Relaxed point defects in TbYLi2Te4 (Cm)

Each is one defect in a periodic cell, named by the atoms that it adds and removes. Nearby atoms may have rearranged, and its site needn't be the most stable one. Unless it was free, the lattice is the bulk crystal's, which may come from another functional.

One Te vacancy (Li12Tb6Te23Y6, charge +2), loosely relaxed in r2SCAN+rVV10:
47
Lattice="5.8164 -6.5101 7.3909 5.8164 6.5101 7.3909 -8.4969 -6.5101 7.3211" pbc="T T T"
Te 0.007 -0.004 0.015
Li 1.109 0.001 2.848
Te -0.668 -2.18 3.672
Te 2.625 -4.363 5.536
Te 2.7 -0.002 5.476
Tb 0.686 -2.144 6.343
Te -1.326 -4.357 7.394
Y -3.418 -6.51 7.997
Y -3.306 -2.206 8.336
Y 3.795 -4.367 8.401
Y 3.83 -0.002 8.374
Y 3.794 4.362 8.399
Te -5.227 -4.41 9.18
Te 1.871 -2.147 9.209
Te 1.875 2.145 9.209
Te 1.793 -6.515 9.271
Li 0.082 -4.057 10.109
Li -0.301 0 10.115
Li 6.92 -2.187 10.265
Li 6.923 2.187 10.266
Te -2.003 -2.253 11.034
Te 5.148 -4.33 11.065
Te 5.152 0 11.066
Li 3.373 -6.511 11.898
Li 3.377 -2.181 11.862
Li 3.376 2.185 11.873
Li -4.083 -8.963 11.959
Li -4.092 -4.06 11.963
Te 1.203 -0.002 12.707
Te 1.222 -8.617 12.888
Te 1.221 -4.406 12.885
Te 8.435 -2.146 12.929
Tb -0.706 -10.816 13.727
Tb 6.503 -4.368 13.734
Tb -0.704 -2.208 13.73
Tb 6.473 -0.001 13.758
Tb -0.599 -6.513 14.078
Te -2.695 -8.672 14.673
Te 4.474 -6.512 14.733
Te -2.696 -4.352 14.674
Te 4.49 -2.156 14.788
Y 2.507 -4.31 15.724
Te 0.595 -2.102 16.572
Te 0.605 -6.513 16.753
Li 5.89 -2.46 17.483
Te 3.808 -4.264 18.417
Li 2.109 -6.514 19.347

One Te vacancy (Li12Tb6Te23Y6, charge +1, atomic moments summing to 0.5 μB), loosely relaxed in r2SCAN+rVV10:
47
Lattice="5.8164 -6.5101 7.3909 5.8164 6.5101 7.3909 -8.4969 -6.5101 7.3211" pbc="T T T"
Te 0.003 -0.002 0.019
Li 1.111 -0.003 2.848
Te -0.669 -2.184 3.672
Te 2.613 -4.363 5.537
Te 2.684 0.006 5.475
Tb 0.673 -2.15 6.352
Te -1.338 -4.362 7.414
Y -3.438 -6.536 7.978
Y -3.31 -2.207 8.341
Y 3.807 -4.364 8.391
Y 3.85 0.003 8.365
Y 3.809 4.356 8.381
Te -5.228 -4.424 9.181
Te 1.883 -2.148 9.207
Te 1.887 2.144 9.219
Te 1.809 -6.519 9.273
Li 0.081 -4.04 10.115
Li -0.319 -0.006 10.111
Li 6.917 -2.182 10.257
Li 6.919 2.178 10.26
Te -2.009 -2.254 11.036
Te 5.151 -4.327 11.062
Te 5.15 0 11.062
Li 3.373 -6.508 11.897
Li -4.092 -4.049 11.946
Li 3.382 -2.174 11.87
Li 3.381 2.181 11.881
Li -4.083 -8.979 11.952
Te 1.195 0.016 12.672
Te 1.225 -8.601 12.889
Te 1.232 -4.396 12.863
Te 8.425 -2.147 12.92
Tb -0.705 -10.816 13.722
Tb -0.676 -2.191 13.74
Tb 6.488 -4.36 13.752
Tb 6.447 -0.005 13.768
Tb -0.577 -6.488 14.093
Te -2.687 -8.662 14.658
Te 4.473 -6.514 14.732
Te -2.693 -4.35 14.654
Te 4.487 -2.164 14.81
Y 2.479 -4.323 15.716
Te 0.584 -2.113 16.599
Te 0.615 -6.531 16.786
Li 5.896 -2.47 17.503
Te 3.813 -4.26 18.41
Li 2.13 -6.508 19.35

One Y vacancy (Li12Tb6Te24Y5, charge -3), relaxed in r2SCAN+rVV10:
47
Lattice="5.8164 -6.5101 7.3909 5.8164 6.5101 7.3909 -8.4969 -6.5101 7.3211" pbc="T T T"
Li 0.983 0.07 2.813
Te -0.69 -2.152 3.711
Te 2.616 -4.335 5.446
Te 2.65 -0.001 5.524
Tb 0.76 -2.219 6.425
Te -1.353 -4.336 7.328
Te 5.801 -6.511 7.402
Te 5.794 -2.162 7.406
Te 5.799 2.171 7.432
Y -3.336 -6.514 8.326
Y -3.335 -2.163 8.328
Y 3.797 -0.086 8.406
Y 3.798 4.43 8.405
Te 1.804 -6.552 9.246
Te -5.276 -4.341 9.211
Te 1.805 -2.126 9.246
Te 1.872 2.171 9.212
Li -0.081 -8.588 10.084
Li -0.058 -4.334 10.11
Li -0.081 -0.087 10.085
Li 6.802 -2.225 10.218
Li 6.896 2.175 10.416
Te -2.016 -6.492 11.019
Te 5.163 -4.335 11.029
Te -2.013 -2.182 11.022
Te 5.122 -0.009 11.101
Li 3.382 -6.388 11.73
Li 3.38 -2.286 11.726
Li 3.329 2.176 11.83
Li -3.788 -4.339 11.918
Li -3.787 -8.744 11.973
Te 1.258 -8.706 12.906
Te 1.264 -4.336 12.883
Te 8.463 -2.166 12.915
Te 1.254 0.033 12.903
Tb -0.723 -6.539 13.743
Tb 6.449 -4.339 13.686
Tb -0.722 -2.138 13.743
Tb -0.788 -10.844 13.785
Tb 6.577 0.057 13.814
Te 4.455 -6.515 14.698
Te 4.457 -2.157 14.699
Y 2.489 -4.34 15.708
Te 0.543 -6.509 16.582
Te 0.543 -2.174 16.58
Te 3.862 -4.339 18.383
Li 2.027 -6.443 19.361

One interstitial Te atom (Li12Tb6Te25Y6, charge -2), loosely relaxed in r2SCAN+rVV10:
49
Lattice="5.8164 -6.5101 7.3909 5.8164 6.5101 7.3909 -8.4969 -6.5101 7.3211" pbc="T T T"
Li 1.119 0.137 2.912
Te -0.618 -2.171 3.663
Te 2.543 -4.429 5.486
Te 2.544 0.086 5.484
Tb 0.72 -2.173 6.346
Te -8.458 -6.512 7.33
Te -1.303 -4.282 7.369
Te -1.298 -0.063 7.364
Y 4.094 -4.121 8.235
Y 4.093 -0.226 8.238
Y -3.275 -6.493 8.264
Y -3.312 -2.168 8.382
Y 3.839 4.339 8.422
Te 6.528 -2.172 8.84
Te 2.022 -6.414 9.226
Te -5.118 -4.434 9.248
Te 1.96 -2.174 9.196
Te 2.02 2.074 9.226
Li -0.017 -4.259 10.137
Li -0.016 -0.085 10.14
Li 0.015 -8.685 10.168
Li 6.935 2.035 10.302
Li -3.155 -8.685 10.757
Te -1.73 -6.383 10.869
Te -1.957 -2.171 11.042
Te 4.973 -4.471 11.238
Te 4.969 0.132 11.238
Li 6.402 -2.167 11.357
Li -3.665 -4.468 11.812
Li 3.234 -2.17 11.939
Li 3.263 -6.595 11.977
Li 3.259 2.253 11.975
Te 1.283 -8.68 12.93
Te 1.224 -4.44 12.898
Te 1.222 0.098 12.902
Te 8.49 -2.17 12.979
Te -3.288 -8.677 13.272
Tb -0.606 -2.172 13.692
Tb -0.867 -10.634 13.886
Tb -0.865 -6.724 13.887
Tb 6.501 -4.364 13.858
Tb 6.501 0.022 13.861
Te -2.646 -4.343 14.719
Te 4.514 -2.172 14.758
Y 2.541 -4.366 15.653
Te 0.563 -2.174 16.534
Te 0.696 -6.42 16.64
Te 4.089 -4.474 18.263
Li 2.152 -6.389 19.207

One interstitial Te atom (Li12Tb6Te25Y6, charge -1, atomic moments summing to 0.6 μB), loosely relaxed in r2SCAN+rVV10:
49
Lattice="5.8164 -6.5101 7.3909 5.8164 6.5101 7.3909 -8.4969 -6.5101 7.3211" pbc="T T T"
Li 1.117 0.112 2.915
Te -0.618 -2.171 3.655
Te 2.56 -4.423 5.48
Te 2.56 0.08 5.479
Tb 0.711 -2.172 6.343
Te -8.457 -6.503 7.33
Te -1.303 -4.288 7.369
Te -1.299 -0.054 7.368
Y -3.279 -6.488 8.267
Y 4.026 -4.191 8.274
Y 4.025 -0.156 8.275
Y -3.303 -2.171 8.387
Y 3.837 4.34 8.409
Te 6.481 -2.179 8.71
Te 2.002 -6.433 9.234
Te 1.963 -2.174 9.194
Te 2.003 2.092 9.231
Te -5.135 -4.427 9.255
Li -0.027 -4.249 10.138
Li -0.023 -0.094 10.141
Li 0.012 -8.686 10.156
Li 6.935 2.058 10.304
Li -3.141 -8.685 10.777
Te -1.742 -6.384 10.877
Te -1.955 -2.171 11.053
Te 4.985 -4.469 11.231
Te 4.985 0.128 11.228
Li 6.391 -2.168 11.331
Li -3.676 -4.449 11.812
Li 3.275 -6.606 11.977
Li 3.234 -2.17 11.957
Li 3.273 2.263 11.974
Te 1.285 -8.681 12.928
Te 1.24 -4.423 12.89
Te 1.241 0.083 12.894
Te 8.48 -2.167 12.961
Te -3.236 -8.674 13.399
Tb -0.604 -2.171 13.704
Tb -0.798 -10.697 13.846
Tb -0.797 -6.662 13.848
Tb 6.506 -4.364 13.856
Tb 6.503 0.024 13.859
Te -2.643 -4.352 14.72
Te 4.514 -2.173 14.76
Y 2.537 -4.366 15.654
Te 0.682 -6.429 16.645
Te 0.575 -2.172 16.552
Te 4.073 -4.474 18.269
Li 2.139 -6.408 19.206

One interstitial Te atom (Li12Tb6Te25Y6, charge -3, atomic moments summing to 0.6 μB), loosely relaxed in r2SCAN+rVV10:
49
Lattice="5.8164 -6.5101 7.3909 5.8164 6.5101 7.3909 -8.4969 -6.5101 7.3211" pbc="T T T"
Li 1.099 0.133 2.905
Te -0.613 -2.171 3.68
Te 2.543 -4.431 5.475
Te 2.543 0.086 5.472
Tb 0.736 -2.173 6.366
Te -1.302 -4.28 7.367
Te -1.298 -0.065 7.365
Y 4.149 -4.061 8.209
Y 4.148 -0.285 8.21
Y -3.276 -6.487 8.262
Y -3.324 -2.172 8.365
Y 3.852 4.339 8.424
Te 6.541 -2.17 8.839
Te 2.02 -6.413 9.214
Te 1.938 -2.172 9.203
Te 2.02 2.074 9.215
Te -5.117 -4.438 9.256
Li -0.001 -4.26 10.14
Li 0.003 -0.084 10.145
Li 0.039 -8.685 10.169
Li 6.914 2.036 10.295
Li -3.145 -8.685 10.762
Te -1.728 -6.381 10.867
Te -1.96 -2.17 11.038
Te 4.971 -4.471 11.241
Te 4.966 0.132 11.241
Li 6.392 -2.167 11.352
Li -3.658 -4.471 11.822
Li 3.206 -2.171 11.941
Li 3.246 -6.595 11.971
Li 3.242 2.254 11.969
Te 1.302 -8.68 12.922
Te 1.22 -4.443 12.906
Te 1.221 0.099 12.91
Te 8.481 -2.166 12.981
Te -3.299 -8.679 13.274
Tb -0.617 -2.173 13.694
Tb -0.918 -10.573 13.91
Tb -0.917 -6.786 13.911
Tb 6.507 -4.37 13.86
Tb 6.504 0.029 13.864
Te -2.641 -4.335 14.719
Te -2.638 -0.012 14.72
Te 4.515 -2.173 14.757
Y 2.54 -4.369 15.65
Te 0.573 -2.175 16.533
Te 0.7 -6.418 16.646
Te 4.09 -4.476 18.259
Li 2.158 -6.385 19.216

One interstitial Tb atom (Li12Tb7Te24Y6, charge +3), loosely relaxed in r2SCAN+rVV10:
49
Lattice="5.8164 -6.5101 7.3909 5.8164 6.5101 7.3909 -8.4969 -6.5101 7.3211" pbc="T T T"
Li 1.06 -0.056 2.8
Te -0.74 -2.228 3.615
Te 2.49 -4.344 5.432
Te 2.527 -0.013 5.504
Tb 0.555 -2.152 6.285
Te -1.503 -4.342 7.266
Te 5.696 -2.157 7.335
Te 5.688 2.17 7.334
Y 3.824 -4.345 8.13
Y -3.522 -6.541 8.264
Y -3.523 -2.146 8.265
Y 3.715 0.037 8.343
Y 3.716 4.302 8.345
Te 1.793 -6.455 9.209
Te -5.409 -4.343 9.157
Te 1.794 -2.234 9.21
Te 1.726 2.168 9.186
Tb -0.388 -4.345 10.11
Li 6.875 2.167 10.125
Li -0.326 -8.781 10.176
Li 6.878 -2.121 10.191
Li -0.327 0.097 10.179
Li 2.609 -4.351 10.881
Te 5.141 -4.342 10.946
Te -2.18 -6.564 11.007
Te -2.18 -2.121 11.007
Te 5.076 0.052 11.003
Li 3.184 2.165 11.725
Li -4.028 -4.345 11.836
Li -4.037 -8.772 11.863
Li 3.401 -6.877 12.093
Li 3.403 -1.818 12.084
Te 1.165 -8.656 12.813
Te 1.164 -0.026 12.81
Te 1.082 -4.34 12.916
Te 8.346 -2.16 12.896
Tb -0.756 -10.852 13.693
Tb 6.368 -4.341 13.703
Tb 6.371 -0.023 13.676
Tb -0.842 -6.556 13.768
Tb -0.842 -2.123 13.769
Te 4.378 -6.52 14.743
Te 4.38 -2.165 14.741
Te 11.515 -0.015 14.73
Y 2.414 -4.34 15.774
Te 0.403 -6.491 16.56
Te 0.402 -2.194 16.557
Te 3.678 -4.341 18.424
Li 1.781 -6.423 19.256

One interstitial Tb atom (Li12Tb7Te24Y6, charge +2, atomic moments summing to 0.5 μB), relaxed in r2SCAN+rVV10:
49
Lattice="5.8164 -6.5101 7.3909 5.8164 6.5101 7.3909 -8.4969 -6.5101 7.3211" pbc="T T T"
Li 1.065 -0.053 2.799
Te -0.718 -2.221 3.614
Te 2.484 -4.339 5.427
Te 2.519 -0.006 5.487
Tb 0.556 -2.167 6.34
Te -1.52 -4.337 7.23
Te 5.706 -2.155 7.341
Te 5.683 2.17 7.33
Y 3.818 -4.333 8.131
Y -3.487 -6.514 8.288
Y -3.527 -2.152 8.274
Y 3.705 0.018 8.327
Y 3.723 4.296 8.35
Te 1.791 -6.47 9.216
Te -5.423 -4.344 9.158
Te 1.799 -2.229 9.226
Te 1.724 2.161 9.188
Tb -0.4 -4.371 10.103
Li 6.885 2.168 10.121
Li -0.335 -8.784 10.189
Li 6.877 -2.125 10.191
Li -0.328 0.093 10.193
Li 2.598 -4.349 10.881
Te -2.201 -6.594 11.023
Te 5.133 -4.345 10.957
Te -2.169 -2.126 11.006
Te 5.087 0.053 10.995
Li 3.195 2.17 11.708
Li -4.024 -4.347 11.836
Li -4.042 -8.775 11.866
Li 3.41 -6.883 12.093
Li 3.405 -1.804 12.085
Te 1.176 -8.651 12.805
Te 1.167 -0.015 12.811
Te 1.095 -4.326 12.917
Te 8.346 -2.155 12.891
Tb -0.758 -10.843 13.688
Tb -0.836 -6.526 13.729
Tb 6.374 -4.343 13.71
Tb 6.366 -0.013 13.684
Tb -0.829 -2.123 13.768
Te 4.371 -6.518 14.748
Te 4.38 -2.169 14.744
Te 11.517 -0.013 14.728
Y 2.384 -4.344 15.76
Te 0.397 -6.506 16.558
Te 0.405 -2.189 16.554
Te 3.67 -4.345 18.418
Li 1.782 -6.427 19.248

One interstitial Y atom (Li12Tb6Te24Y7, charge +2, atomic moments summing to 0.5 μB), loosely relaxed in r2SCAN+rVV10:
49
Lattice="5.8164 -6.5101 7.3909 5.8164 6.5101 7.3909 -8.4969 -6.5101 7.3211" pbc="T T T"
Li 1.067 -0.055 2.803
Te -0.718 -2.222 3.613
Te 2.482 -4.339 5.428
Te 2.521 -0.007 5.487
Tb 0.555 -2.167 6.342
Te -1.517 -4.339 7.234
Te 5.703 -2.154 7.34
Te 5.681 2.169 7.331
Y 3.82 -4.333 8.131
Y -3.485 -6.514 8.289
Y -3.524 -2.154 8.275
Y 3.705 0.018 8.326
Y 3.723 4.295 8.35
Te 1.795 -6.47 9.217
Te -5.42 -4.344 9.159
Te 1.802 -2.229 9.227
Te 1.724 2.16 9.189
Y -0.391 -4.372 10.1
Li 6.888 2.169 10.127
Li -0.336 -8.786 10.192
Li 6.878 -2.124 10.193
Li -0.33 0.096 10.194
Li 2.603 -4.344 10.883
Te -2.2 -6.593 11.022
Te 5.138 -4.345 10.954
Te -2.168 -2.127 11.006
Te 5.089 0.053 10.993
Li 3.199 2.17 11.703
Li -4.015 -4.344 11.839
Li -4.044 -8.774 11.869
Li 3.402 -6.889 12.09
Li 3.398 -1.793 12.086
Te 1.175 -8.653 12.805
Te 1.165 -0.014 12.812
Te 1.096 -4.326 12.916
Te 8.348 -2.155 12.891
Tb -0.762 -10.844 13.69
Tb -0.84 -6.526 13.73
Tb 6.373 -4.343 13.709
Tb 6.365 -0.013 13.686
Tb -0.833 -2.124 13.77
Te 4.37 -6.518 14.745
Te 4.379 -2.169 14.743
Te 11.512 -0.014 14.728
Y 2.386 -4.344 15.761
Te 0.399 -6.507 16.559
Te 0.406 -2.19 16.555
Te 3.667 -4.346 18.418
Li 1.783 -6.429 19.252

Te in place of one Li atom (Li11Tb6Te25Y6, charge +1), loosely relaxed in r2SCAN+rVV10:
48
Lattice="5.8164 -6.5101 7.3909 5.8164 6.5101 7.3909 -8.4969 -6.5101 7.3211" pbc="T T T"
Li 1.151 0.021 2.854
Te -0.732 -2.075 3.746
Te 2.619 -4.34 5.542
Te 2.626 -0.003 5.546
Tb 0.643 -2.156 6.386
Te -1.372 -4.342 7.367
Te -1.35 -0.007 7.433
Te 5.904 2.181 8.003
Y -3.474 -6.504 8.121
Y -3.473 -2.183 8.134
Y 3.836 -4.339 8.393
Y 3.808 -0.04 8.399
Y 3.802 4.378 8.397
Te -5.342 -4.347 9.098
Te 1.851 -6.498 9.228
Te 1.853 -2.184 9.233
Te 1.887 2.167 9.221
Li 0.071 -4.329 10.022
Li 0.038 0.278 10.101
Li 6.978 -2.183 10.251
Li 6.798 2.178 10.656
Te -1.95 -6.714 10.81
Te -1.944 -2.016 10.83
Te 5.14 -4.336 11.076
Te 5.085 -0.089 11.141
Li -3.998 -8.761 11.906
Li 3.383 2.175 11.927
Li 3.313 -6.464 11.953
Te -2.867 -4.365 12.028
Li 3.318 -2.211 11.951
Te 1.171 -8.628 12.759
Te 1.286 -4.341 12.815
Te 1.167 -0.054 12.766
Te 8.449 -2.173 12.935
Tb -0.748 -10.854 13.672
Tb -0.792 -6.382 13.699
Tb 6.481 -4.34 13.747
Tb -0.78 -2.288 13.711
Tb 6.459 -0.018 13.773
Te -2.705 -8.66 14.674
Te 4.469 -2.166 14.818
Te 11.604 -0.025 14.751
Y 2.413 -4.338 15.69
Te 0.484 -6.529 16.515
Te 0.483 -2.154 16.519
Li 5.833 -2.473 17.509
Te 3.719 -4.359 18.389
Li 1.801 -6.463 19.298

Te in place of one Li atom (Li11Tb6Te25Y6, charge -1), loosely relaxed in r2SCAN+rVV10:
48
Lattice="5.8164 -6.5101 7.3909 5.8164 6.5101 7.3909 -8.4969 -6.5101 7.3211" pbc="T T T"
Li 1.154 -0.035 2.762
Te -0.631 -2.173 3.663
Te 2.587 -4.342 5.519
Te 2.566 -0.015 5.539
Tb 0.628 -2.174 6.425
Te -1.362 -4.344 7.384
Te -1.32 0.005 7.417
Y -3.392 -6.519 8.22
Y 3.893 -4.366 8.347
Y -3.354 -2.157 8.299
Y 3.84 -0.014 8.348
Y 3.899 4.322 8.314
Te -5.307 -4.33 9.143
Te 1.996 -6.566 9.163
Te 1.927 -2.19 9.211
Te 1.907 2.173 9.212
Li 6.957 2.21 10.15
Li -0.21 -8.597 10.195
Li 6.975 -2.137 10.17
Li -0.241 -0.032 10.191
Te -2.512 -6.729 11.045
Te 5.268 -4.336 11.018
Te -2.37 -1.83 11.037
Te 5.213 0.041 11.038
Te -0.296 -4.774 11.318
Li 3.459 -6.53 11.832
Li 3.499 -2.062 11.771
Li -3.919 -4.224 11.853
Li 3.413 2.179 11.9
Li -4.09 -8.882 11.968
Te 1.311 -8.655 12.801
Te 1.281 -0.007 12.771
Te 8.406 -2.164 12.902
Te 1.892 -4.169 12.977
Tb -0.606 -2.386 13.403
Tb -0.637 -6.479 13.615
Tb -0.655 -10.856 13.717
Tb 6.478 -4.337 13.784
Tb 6.458 -0.005 13.811
Te -2.663 -8.679 14.666
Te -2.676 -4.361 14.668
Te -2.618 -0.034 14.655
Te 4.514 -2.145 14.82
Y 2.451 -4.335 15.878
Te 0.421 -2.172 16.413
Te 0.445 -6.49 16.503
Te 3.826 -4.265 18.446
Li 1.836 -6.307 19.299

Te in place of one Li atom (Li11Tb6Te25Y6, charge -3), loosely relaxed in r2SCAN+rVV10:
48
Lattice="5.8164 -6.5101 7.3909 5.8164 6.5101 7.3909 -8.4969 -6.5101 7.3211" pbc="T T T"
Li 1.029 -0.161 2.795
Te -0.909 -2.102 3.752
Te 2.562 -0.474 5.327
Te 2.563 -4.34 5.645
Tb 1.374 2.169 5.937
Tb 0.518 -2.193 6.467
Te -1.467 -4.339 7.301
Te 5.796 -6.495 7.376
Te 5.798 -2.191 7.375
Y 3.981 0.172 8.138
Y 3.981 4.162 8.141
Y -3.369 -6.538 8.273
Y -3.367 -2.145 8.272
Y 3.765 -4.342 8.433
Te 6.373 2.166 8.59
Te 1.834 2.169 8.98
Te -5.302 -4.343 9.132
Te 1.932 -6.599 9.204
Te 1.934 -2.082 9.208
Li -0.184 -8.733 10.069
Li -0.214 -4.343 10.128
Li -0.186 0.053 10.063
Li 6.845 -2.01 10.184
Te -1.855 -6.629 10.833
Te -1.851 -2.059 10.829
Te 5.204 -4.34 11.057
Te 4.906 -0.065 11.141
Li 6.537 2.173 11.143
Li -3.699 -8.602 11.693
Li 3.16 2.171 11.771
Li 3.243 -6.483 11.977
Li 3.247 -2.2 11.982
Te 8.376 -1.699 12.717
Te 1.157 -4.341 12.833
Te 1.144 -8.588 12.857
Te 1.147 -0.096 12.855
Te -3.781 -4.339 13.099
Tb -0.655 -10.853 13.691
Tb -0.998 -6.323 13.718
Tb -0.998 -2.356 13.718
Tb 6.33 0.023 13.857
Te 4.506 -6.416 14.655
Te 4.504 -2.26 14.661
Y 2.491 -4.339 15.645
Te 0.598 -6.536 16.503
Te 0.59 -2.148 16.508
Te 3.774 -4.343 18.386
Li 2.119 -6.597 19.08

Te in place of one Li atom (Li11Tb6Te25Y6, charge +2, atomic moments summing to 0.7 μB), relaxed in r2SCAN+rVV10:
48
Lattice="5.8164 -6.5101 7.3909 5.8164 6.5101 7.3909 -8.4969 -6.5101 7.3211" pbc="T T T"
Li 1.086 0.007 2.83
Te -0.669 -2.142 3.711
Te 2.644 -4.342 5.545
Te 2.634 0.001 5.551
Tb 0.648 -2.193 6.374
Te 5.79 -6.503 7.388
Te -1.356 -4.34 7.358
Te 5.792 -2.182 7.385
Te -1.338 -0.021 7.407
Te 5.903 2.165 7.68
Y -3.398 -6.504 8.176
Y -3.398 -2.181 8.178
Y 3.8 -4.344 8.421
Y 3.824 -0.043 8.429
Y 3.824 4.374 8.43
Te -5.368 -4.343 9.034
Te 1.819 -6.52 9.245
Te 1.822 -2.17 9.245
Te 1.899 2.164 9.234
Li -0.016 -4.343 10.118
Li 0.011 0.259 10.067
Li 6.901 -2.179 10.219
Li 6.995 2.167 10.437
Te -2.014 -6.472 10.994
Te -2.015 -2.204 10.996
Te 5.138 -4.341 11.085
Te 5.146 -0.032 11.102
Te -3.66 -4.338 11.849
Li -3.882 -8.754 11.911
Li 3.353 -6.49 11.913
Li 3.353 -2.192 11.915
Li 3.387 2.168 11.892
Te 1.217 -8.649 12.78
Te 1.211 -0.038 12.781
Te 1.228 -4.339 12.854
Te 8.448 -2.178 12.943
Tb -0.757 -10.852 13.605
Tb -0.684 -6.513 13.828
Tb 6.444 -4.345 13.778
Tb -0.688 -2.171 13.83
Tb 6.464 0.02 13.765
Te 4.482 -2.155 14.803
Y 2.447 -4.343 15.675
Te 0.545 -6.542 16.601
Te 0.544 -2.148 16.601
Li 5.827 -2.438 17.46
Te 3.763 -4.348 18.354
Li 1.931 -6.445 19.306

Te in place of one Li atom (Li11Tb6Te25Y6, charge -2, atomic moments summing to 0.6 μB), loosely relaxed in r2SCAN+rVV10:
48
Lattice="5.8164 -6.5101 7.3909 5.8164 6.5101 7.3909 -8.4969 -6.5101 7.3211" pbc="T T T"
Li 1.062 -0.069 2.796
Te -0.882 -2.054 3.726
Te 2.46 -0.062 5.404
Te 2.588 -4.338 5.498
Tb 0.591 -2.145 6.372
Te -1.374 -4.342 7.291
Y 3.939 0.136 8.131
Y 3.945 4.193 8.124
Y -3.369 -6.479 8.315
Y 3.761 -4.342 8.328
Y -3.37 -2.204 8.312
Te 6.301 2.16 8.54
Te 1.932 -6.596 9.133
Te -5.348 -4.345 9.149
Te 1.931 -2.088 9.134
Te 1.902 2.167 9.1
Li -0.093 -8.797 10.107
Li -0.224 -4.342 10.102
Li -0.095 0.115 10.104
Li 6.877 -2.102 10.185
Te -1.778 -6.677 10.806
Te -1.783 -2.01 10.806
Te 5.101 -4.34 10.972
Te 4.933 -0.116 11.117
Li 6.409 2.171 11.151
Li -3.74 -8.568 11.703
Li 3.201 -6.456 11.906
Li 3.203 -2.225 11.912
Li 3.194 2.172 11.891
Te 1.249 -4.337 12.844
Te 8.272 -2.111 12.789
Te 1.206 -8.614 12.866
Te 1.207 -0.067 12.87
Te -3.174 -4.327 13.028
Tb -0.648 -10.849 13.674
Tb -0.882 -6.338 13.726
Tb 6.41 -4.343 13.669
Tb -0.882 -2.338 13.731
Tb 6.406 -0.027 13.762
Te -2.719 -8.675 14.622
Te 4.424 -6.474 14.694
Te 4.42 -2.209 14.699
Y 2.438 -4.345 15.717
Te 0.577 -6.575 16.562
Te 0.579 -2.111 16.56
Te 3.795 -4.342 18.389
Li 2.075 -6.625 19.093
Te 3.098 -6.514 22.015

Te in place of one Tb atom (Li12Tb5Te25Y6, charge -1), loosely relaxed in r2SCAN+rVV10:
48
Lattice="5.8164 -6.5101 7.3909 5.8164 6.5101 7.3909 -8.4969 -6.5101 7.3211" pbc="T T T"
Li 1.058 -0.011 2.639
Te -0.713 -2.149 3.667
Te 3.065 0.064 5.35
Te 2.496 -4.17 5.579
Te 0.919 1.522 6.203
Tb 0.652 -1.699 6.338
Te 5.789 -6.481 7.375
Te -1.328 -4.277 7.412
Te 5.82 -2.188 7.424
Te 5.839 2.209 7.436
Y -3.279 -6.518 8.291
Y 3.77 4.376 8.298
Y 3.756 -4.313 8.352
Y -3.506 -2.269 8.444
Y 3.906 0.021 8.421
Te 1.827 2.108 9.064
Te -5.382 -4.457 9.221
Te 1.865 -2.082 9.183
Te 1.838 -6.495 9.265
Li -0.307 -8.697 10.108
Li -0.269 -0.061 10.093
Li -0.308 -4.378 10.179
Li 6.959 2.189 10.325
Li 6.943 -2.128 10.439
Te -2.068 -6.583 11.055
Te 5.141 -4.37 11.079
Te -2.001 -2.18 11.054
Te 5.096 0.068 11.117
Li -3.757 -8.967 11.812
Li -3.817 -4.127 11.939
Li 3.319 -6.5 11.956
Li 3.424 -2.169 12.021
Li 3.413 2.209 12.14
Te 1.251 -8.713 12.871
Te 1.253 -4.326 12.851
Te 8.542 -1.934 12.872
Te 1.291 0.01 12.851
Tb -0.686 -10.866 13.726
Tb -0.68 -6.51 13.719
Tb -0.67 -2.146 13.735
Tb 6.466 -0.007 13.805
Te 4.481 -2.193 14.758
Te 4.121 -6.671 14.892
Y 2.455 -4.348 15.711
Te 0.408 -6.493 16.595
Te 0.521 -2.157 16.578
Te 3.815 -4.422 18.409
Li 1.943 -6.523 19.272

Te in place of one Tb atom (Li12Tb5Te25Y6, charge -3), loosely relaxed in r2SCAN+rVV10:
48
Lattice="5.8164 -6.5101 7.3909 5.8164 6.5101 7.3909 -8.4969 -6.5101 7.3211" pbc="T T T"
Li 1.059 0.137 3.019
Te -0.673 -2.135 3.582
Te 2.793 -0.305 5.281
Te 2.543 -4.376 5.531
Tb 0.64 -2.105 6.284
Te -1.362 -4.357 7.312
Te 1.64 2.437 7.28
Te 5.769 -6.516 7.398
Te 5.752 -2.143 7.426
Te 5.777 2.17 7.383
Y 3.533 0.182 8.218
Y -3.391 -6.527 8.34
Y -3.34 -2.14 8.304
Y 3.664 4.284 8.268
Y 3.775 -4.343 8.415
Te 1.769 -6.56 9.167
Te -5.324 -4.322 9.18
Te 1.788 -2.152 9.168
Te 1.75 1.998 9.996
Li -0.309 -8.678 10.081
Li -0.198 -4.354 10.14
Li -0.342 -0.065 10.102
Li 6.838 -2.303 10.334
Li 6.965 2.164 10.29
Te 5.141 -0.038 10.935
Te -2.002 -6.495 11.005
Te -1.997 -2.224 10.996
Te 5.063 -4.347 11.078
Li -3.829 -8.736 11.889
Li 3.42 -6.463 11.912
Li -3.942 -4.382 11.878
Li 3.416 -2.211 11.859
Li 3.783 2.171 11.967
Te 8.632 -1.913 12.606
Te 1.214 -4.348 12.824
Te 1.201 -8.659 12.925
Te 1.183 -0.007 12.942
Tb 6.439 -0.13 13.649
Tb -0.747 -6.511 13.735
Tb -0.74 -2.177 13.729
Tb -0.777 -10.83 13.764
Te 4.437 -6.535 14.713
Te 4.348 -2.109 14.699
Y 2.519 -4.34 15.628
Te 0.528 -6.466 16.519
Te 0.498 -2.23 16.531
Te 3.727 -4.336 18.415
Li 2.042 -6.476 19.23
